Relaxed structures: I41/amd Sn(100) on Pnma PdSi(101)

6 cells of Sn(100) on 4 of PdSi(101), with [012] along [1-1-1]; the film is strained by +4.6% and −2.7% in the plane and −0.9% along its normal. The learned potential PET-MAD placed the film on the substrate, for up to three pairs of terminations. DFT then relaxed up to 6 Å on each side of the interface, with the rest of the substrate held and the rest of the film rigid, and the same atoms of each slab alone.

The interface (Pd48Si48Sn48), relaxed in r2SCAN+rVV10:
144
Lattice="3.4112 8.3156 0 -10.2335 8.3156 0 0 0 34.56" pbc="T T F"
Pd -4.269 3.896 6.599
Pd -0.858 3.896 6.599
Pd -9.388 8.047 6.612
Pd -5.977 8.047 6.612
Pd -2.566 8.047 6.612
Pd 0.845 8.047 6.612
Pd -7.68 12.211 6.599
Pd -4.269 12.211 6.599
Si -0.856 1.481 6.675
Si -7.678 9.797 6.675
Si -4.267 9.797 6.675
Si -0.856 9.797 6.675
Si -7.678 6.274 7.213
Si -4.267 6.274 7.213
Si -0.856 6.274 7.213
Si 2.555 6.274 7.213
Si -2.562 4.335 8.147
Si 0.849 4.335 8.147
Si -5.973 12.65 8.147
Si -2.562 12.65 8.147
Si -9.377 9.095 8.734
Si -5.966 9.095 8.734
Si -2.555 9.095 8.734
Si 0.856 9.095 8.734
Pd -0.848 2.489 9.054
Pd -5.972 6.646 9.092
Pd -2.561 6.646 9.092
Pd 0.851 6.646 9.092
Pd -7.671 10.804 9.054
Pd -4.26 10.804 9.054
Pd -0.848 10.804 9.054
Pd -5.972 14.962 9.092
Pd -2.558 4.231 10.605
Pd 0.853 4.231 10.605
Pd -7.676 8.419 10.597
Pd -4.265 8.419 10.597
Pd -0.854 8.419 10.597
Pd 2.557 8.419 10.597
Pd -5.969 12.547 10.605
Pd -2.558 12.547 10.605
Si -4.265 5.992 10.847
Si -0.854 5.992 10.847
Si -7.676 14.308 10.847
Si -4.265 14.308 10.847
Si -0.853 2.482 11.431
Si -7.675 10.797 11.431
Si -4.264 10.797 11.431
Si -0.853 10.797 11.431
Si -9.381 8.829 12.305
Si -5.97 8.829 12.305
Si -2.558 8.829 12.305
Si 0.853 8.828 12.305
Si -5.974 5.307 12.897
Si -2.569 5.312 12.888
Si 0.836 5.309 12.895
Si -5.984 13.624 12.892
Pd -7.677 7.072 13.143
Pd -4.272 7.067 13.145
Pd 2.547 7.065 13.136
Pd -2.564 2.887 13.169
Pd 0.84 2.893 13.168
Pd -0.858 7.073 13.152
Pd -5.978 11.204 13.166
Pd -2.562 11.207 13.167
Pd -4.243 4.646 14.702
Pd -0.892 4.678 14.69
Pd -9.39 8.782 14.718
Pd -5.973 8.801 14.712
Pd -2.568 8.782 14.727
Pd 0.853 8.798 14.707
Pd -7.686 12.96 14.697
Pd -4.292 12.995 14.671
Si -0.853 2.237 14.97
Si -7.69 10.54 14.987
Si -4.263 10.549 14.962
Si -0.863 10.537 14.996
Si -7.712 7.028 15.587
Si -4.277 7.007 15.597
Si -0.888 7.034 15.609
Si 2.561 7 15.577
Si -5.965 5.11 16.412
Si 0.834 5.11 16.44
Si -6.015 13.346 16.525
Si -2.593 5.042 16.561
Si -9.434 9.831 17.027
Si -2.605 9.836 17.04
Si -5.967 9.905 16.997
Si 0.86 9.883 16.99
Pd -4.248 11.647 17.126
Pd -0.851 3.327 17.164
Pd -6.002 7.493 17.219
Pd 0.858 7.489 17.208
Pd -7.739 11.556 17.24
Pd -0.872 11.553 17.246
Pd -2.599 7.405 17.291
Pd -5.997 15.724 17.274
Sn -2.639 13.182 19.13
Sn 0.623 4.758 19.22
Sn -4.442 8.565 19.342
Sn 2.507 8.603 19.327
Sn -6.726 13.964 19.384
Sn -7.541 7.523 19.534
Sn -3.173 5.828 19.621
Sn -0.571 7.54 19.558
Sn -1.998 3.137 19.732
Sn -1.513 10.295 19.814
Sn -8.185 10.352 19.842
Sn -5.172 11.488 19.753
Sn -5.707 8.037 22.329
Sn 1.044 7.989 22.329
Sn -1.78 6.629 22.412
Sn -5.126 14.979 22.357
Sn -0.546 3.88 22.489
Sn -4.627 5.256 22.537
Sn -9.773 9.381 22.5
Sn -6.893 10.81 22.54
Sn -0.054 10.811 22.546
Sn -4.014 12.167 22.486
Sn -7.941 13.614 22.524
Sn -2.908 9.403 22.56
Sn -2.124 3.165 25.297
Sn 0.719 4.551 25.297
Sn -2.978 6.057 25.294
Sn -7.241 7.322 25.297
Sn -0.135 7.443 25.294
Sn -4.398 8.708 25.297
Sn 2.707 8.828 25.294
Sn -1.555 10.094 25.297
Sn -8.095 10.214 25.294
Sn -5.252 11.6 25.294
Sn -2.409 12.986 25.294
Sn -6.672 14.252 25.297
Sn -0.539 3.921 28.03
Sn -4.551 5.292 28.024
Sn -1.709 6.678 28.024
Sn -5.656 8.079 28.03
Sn 1.134 8.064 28.024
Sn -9.668 9.45 28.024
Sn -2.813 9.465 28.03
Sn -6.825 10.836 28.024
Sn 0.029 10.851 28.03
Sn -3.983 12.222 28.024
Sn -7.93 13.623 28.03
Sn -5.087 15.009 28.03

The strained slab of I41/amd Sn(100) alone (Sn48), relaxed in r2SCAN+rVV10:
48
Lattice="3.4112 8.3156 0 -10.2335 8.3156 0 0 0 21.6" pbc="T T F"
Sn -2.055 3.157 6.638
Sn 0.787 4.543 6.636
Sn -3.206 5.927 6.633
Sn -7.173 7.315 6.638
Sn -0.365 7.312 6.637
Sn -4.33 8.701 6.639
Sn 2.479 8.699 6.638
Sn -8.322 10.085 6.639
Sn -1.487 10.086 6.638
Sn -5.479 11.471 6.636
Sn -2.637 12.857 6.634
Sn -6.604 14.244 6.637
Sn 0.428 1.048 9.373
Sn -0.573 3.883 9.373
Sn -4.689 5.206 9.369
Sn -1.847 6.591 9.371
Sn -5.691 8.04 9.374
Sn 0.997 7.977 9.372
Sn -2.848 9.426 9.374
Sn -6.962 10.75 9.374
Sn -0.005 10.812 9.373
Sn -4.12 12.135 9.371
Sn -7.965 13.584 9.373
Sn -5.122 14.97 9.374
Sn -2.208 3.099 12.271
Sn 0.635 4.485 12.271
Sn -3.062 5.991 12.268
Sn -7.325 7.257 12.271
Sn -0.219 7.377 12.268
Sn -4.482 8.642 12.271
Sn 2.623 8.762 12.268
Sn -1.639 10.028 12.271
Sn -8.178 10.149 12.268
Sn -5.336 11.534 12.268
Sn -2.493 12.92 12.268
Sn -6.756 14.186 12.271
Sn -0.623 3.855 15.004
Sn -4.635 5.226 14.998
Sn -1.793 6.612 14.998
Sn -5.74 8.013 15.004
Sn 1.05 7.998 14.998
Sn -9.752 9.384 14.998
Sn -2.897 9.399 15.004
Sn -6.909 10.77 14.998
Sn -0.054 10.785 15.004
Sn -4.067 12.156 14.998
Sn -8.014 13.557 15.004
Sn -5.171 14.943 15.004
